Relaxed crystal structures

SrIn2C4 (P6/mmm), relaxed in r2SCAN+rVV10:
{"group": "P6/mmm", "cell": {"a": 4.967, "c": 11.999}, "sites": [["Sr", "2e", 0, 0, 0.2081], ["In", "4h", "1/3", "2/3", 0.3731], ["C", "2c", "1/3", "2/3", 0], ["C", "6l", 0.1672, 0.3344, 0]]}

KIn2C4 (P6/mmm), relaxed in r2SCAN+rVV10:
{"group": "P6/mmm", "cell": {"a": 4.949, "c": 13.108}, "sites": [["K", "2e", 0, 0, 0.2113], ["In", "4h", "1/3", "2/3", 0.3852], ["C", "2c", "1/3", "2/3", 0], ["C", "6l", 0.1669, 0.3338, 0]]}

CsIn2C4 (Pmma), relaxed in r2SCAN+rVV10:
{"group": "Pmma", "cell": {"a": 4.91, "b": 4.275, "c": 14.955}, "sites": [["Cs", "2e", 0.25, 0, 0.205], ["In", "2e", 0.25, 0, 0.5866], ["In", "2f", 0.25, 0.5, 0.4209], ["C", "4k", 0.25, 0.3339, -0.0011], ["C", "4g", 0, 0.1661, 0]]}

Na4In2H (Cmmm), relaxed in r2SCAN+rVV10:
{"group": "Cmmm", "cell": {"a": 4.844, "b": 13.349, "c": 5.082}, "sites": [["H", "2a", 0, 0, 0], ["Na", "2b", 0.5, 0, 0], ["Na", "2d", 0, 0, 0.5], ["Na", "4i", 0, 0.166, 0], ["In", "4j", 0, 0.3111, 0.5]]}

Li4In2H (Cmmm), relaxed in r2SCAN+rVV10:
{"group": "Cmmm", "cell": {"a": 4.528, "b": 13.257, "c": 3.657}, "sites": [["H", "2a", 0, 0, 0], ["Li", "2b", 0.5, 0, 0], ["Li", "2d", 0, 0, 0.5], ["Li", "4i", 0, 0.1514, 0], ["In", "4j", 0, 0.3251, 0.5]]}

Na4In2H (Cmmm), relaxed in r2SCAN:
{"group": "Cmmm", "cell": {"a": 4.874, "b": 13.416, "c": 5.12}, "sites": [["H", "2a", 0, 0, 0], ["Na", "2b", 0.5, 0, 0], ["Na", "2d", 0, 0, 0.5], ["Na", "4i", 0, 0.1662, 0], ["In", "4j", 0, 0.3105, 0.5]]}

Na4In2O (Cmmm), relaxed in r2SCAN:
{"group": "Cmmm", "cell": {"a": 4.794, "b": 15.686, "c": 4.442}, "sites": [["O", "2a", 0, 0, 0], ["Na", "2b", 0.5, 0, 0], ["Na", "2d", 0, 0, 0.5], ["Na", "4i", 0, 0.1423, 0], ["In", "4j", 0, 0.3012, 0.5]]}

KNa4In2 (C2/m), relaxed in r2SCAN:
{"group": "C2/m", "cell": {"a": 12.586, "b": 5.325, "c": 6.504, "beta": 93.46}, "sites": [["K", "2a", 0, 0, 0], ["Na", "4i", 0.0757, 0.5, 0.3006], ["Na", "4i", 0.1714, 0, 0.5951], ["In", "4i", 0.2834, 0, 0.1165]]}

Na4CaIn2 (C2/m), relaxed in r2SCAN:
{"group": "C2/m", "cell": {"a": 10.851, "b": 4.956, "c": 7.678, "beta": 83.22}, "sites": [["Ca", "2a", 0, 0, 0], ["Na", "4i", 0.0766, 0.5, 0.2692], ["Na", "4i", 0.1521, 0, 0.5641], ["In", "4i", 0.2825, 0, 0.1234]]}

Na2In (Cmcm), relaxed in r2SCAN+rVV10:
{"group": "Cmcm", "cell": {"a": 5.368, "b": 11.789, "c": 5.064}, "sites": [["In", "4c", 0, 0.0707, 0.25], ["Na", "4c", 0, 0.417, 0.25], ["Na", "4c", 0, 0.7592, 0.25]]}

KNa4In2 (Pmmn), relaxed in r2SCAN+rVV10:
{"group": "Pmmn", "origin": 2, "cell": {"a": 5.479, "b": 5.05, "c": 17.014}, "sites": [["In", "2a", 0.25, 0.25, 0.124], ["In", "2b", 0.25, 0.75, 0.2208], ["Na", "2b", 0.25, 0.75, 0.006], ["Na", "2a", 0.25, 0.25, 0.8842], ["Na", "2b", 0.25, 0.75, 0.7734], ["Na", "2a", 0.25, 0.25, 0.335], ["K", "2a", 0.25, 0.25, 0.5909]]}

Na4In2H (Pmmn), relaxed in r2SCAN+rVV10:
{"group": "Pmmn", "origin": 2, "cell": {"a": 5.111, "b": 4.892, "c": 13.775}, "sites": [["In", "2a", 0.25, 0.25, 0.1622], ["In", "2b", 0.25, 0.75, 0.2769], ["Na", "2b", 0.25, 0.75, 0.0026], ["Na", "2a", 0.25, 0.25, 0.8461], ["Na", "2b", 0.25, 0.75, 0.684], ["Na", "2a", 0.25, 0.25, 0.4952], ["H", "2b", 0.25, 0.75, 0.5246]]}

Na4In2F (Cmmm), relaxed in r2SCAN:
{"group": "Cmmm", "cell": {"a": 4.739, "b": 13.919, "c": 4.923}, "sites": [["F", "2a", 0, 0, 0], ["Na", "2b", 0.5, 0, 0], ["Na", "2d", 0, 0, 0.5], ["Na", "4i", 0, 0.162, 0], ["In", "4j", 0, 0.3147, 0.5]]}

Na4In2H (Cmmm), relaxed in r2SCAN+rVV10:
{"group": "Cmmm", "cell": {"a": 4.844, "b": 13.455, "c": 5.026}, "sites": [["Na", "2a", 0, 0, 0], ["Na", "2c", 0.5, 0, 0.5], ["Na", "4i", 0, 0.3346, 0], ["In", "4j", 0, 0.187, 0.5], ["H", "2b", 0.5, 0, 0]]}

Ca4In2N (Cmmm), relaxed in r2SCAN+rVV10:
{"group": "Cmmm", "cell": {"a": 4.852, "b": 14.347, "c": 4.936}, "sites": [["N", "2a", 0, 0, 0], ["Ca", "2b", 0.5, 0, 0], ["Ca", "2d", 0, 0, 0.5], ["Ca", "4i", 0, 0.1629, 0], ["In", "4j", 0, 0.3184, 0.5]]}
